Relaxed structures: Cmce KO(110) on Pnma YScO3(001)

3 cells of KO(110) on 2 of YScO3(001), with [1-1-2] along [010]; the film is strained by +1.4% and −3.8% in the plane and +1.2% along its normal. The learned potential PET-MAD placed the film on the substrate, for up to three pairs of terminations. DFT then relaxed up to 6 Å on each side of the interface, with the rest of the substrate held and the rest of the film rigid, and the same atoms of each slab alone.

The strained slab of Cmce KO(110) alone (48 K and 48 O atoms), relaxed in r2SCAN+rVV10:
96
Lattice="0 7.8883 0 -11.4296 0 0 0 0 32" pbc="T T F"
K -4.714 2.429 7.045
K -0.904 5.059 7.045
K -8.524 7.688 7.046
O -7.172 1.931 7.263
O -3.362 4.561 7.263
O -10.981 7.19 7.264
K -11.101 1.787 7.931
K -7.292 4.416 7.931
K -3.481 7.045 7.931
O -8.452 2.115 8.03
O -4.642 4.744 8.03
O -0.832 7.373 8.03
O -3.98 1.28 9.465
O -0.17 3.91 9.465
O -7.79 6.539 9.465
K -6.591 0.967 9.576
K -2.781 3.596 9.576
K -10.401 6.226 9.576
O -4.195 0.062 10.319
O -0.386 2.691 10.318
O -8.005 5.321 10.319
K -1.592 0.386 10.392
K -9.212 3.015 10.392
K -5.402 5.644 10.392
K -4.716 2.174 11.918
K -0.907 4.803 11.918
K -8.526 7.433 11.918
O -7.329 1.867 11.97
O -3.519 4.496 11.97
O -11.139 7.126 11.97
K -11.175 1.738 12.798
O -8.549 2.074 12.817
K -7.365 4.368 12.798
O -4.739 4.704 12.817
K -3.555 6.997 12.798
O -0.929 7.333 12.817
K -6.726 0.873 14.364
O -4.14 1.197 14.361
K -2.916 3.502 14.364
O -0.33 3.827 14.361
K -10.536 6.132 14.364
O -7.95 6.456 14.361
K -1.71 0.304 15.224
O -0.487 2.605 15.228
K -9.33 2.933 15.224
O -8.106 5.234 15.228
K -5.52 5.563 15.224
O -4.296 7.864 15.228
O -7.51 1.734 16.773
K -4.878 2.065 16.792
O -3.7 4.363 16.773
K -1.068 4.694 16.792
O -11.32 6.993 16.773
K -8.688 7.324 16.792
K -11.314 1.643 17.654
O -8.688 1.978 17.673
K -7.504 4.272 17.654
O -4.878 4.608 17.673
K -3.694 6.902 17.654
O -1.068 7.237 17.673
K -6.865 0.777 19.22
O -4.279 1.102 19.217
K -3.055 3.407 19.22
O -0.469 3.731 19.217
K -10.674 6.036 19.22
O -8.089 6.361 19.217
K -1.849 0.208 20.08
O -0.625 2.509 20.084
K -9.469 2.837 20.08
O -8.245 5.138 20.084
K -5.659 5.467 20.08
O -4.435 7.768 20.084
K -4.993 2.004 21.632
K -1.183 4.633 21.632
K -8.803 7.263 21.632
O -7.6 1.67 21.702
O -3.79 4.3 21.702
O -11.41 6.929 21.702
K -0.016 1.565 22.449
K -7.635 4.195 22.449
K -3.825 6.824 22.449
O -8.823 1.873 22.564
O -5.013 4.503 22.564
O -1.203 7.132 22.564
O -4.346 1.04 23.999
O -0.536 3.669 23.999
O -8.156 6.299 23.999
K -6.909 0.756 24.114
K -3.1 3.385 24.114
K -10.719 6.015 24.114
O -0.783 2.403 24.766
O -8.403 5.032 24.766
O -4.593 7.661 24.766
K -2.11 0.285 24.949
K -9.73 2.914 24.949
K -5.92 5.544 24.949
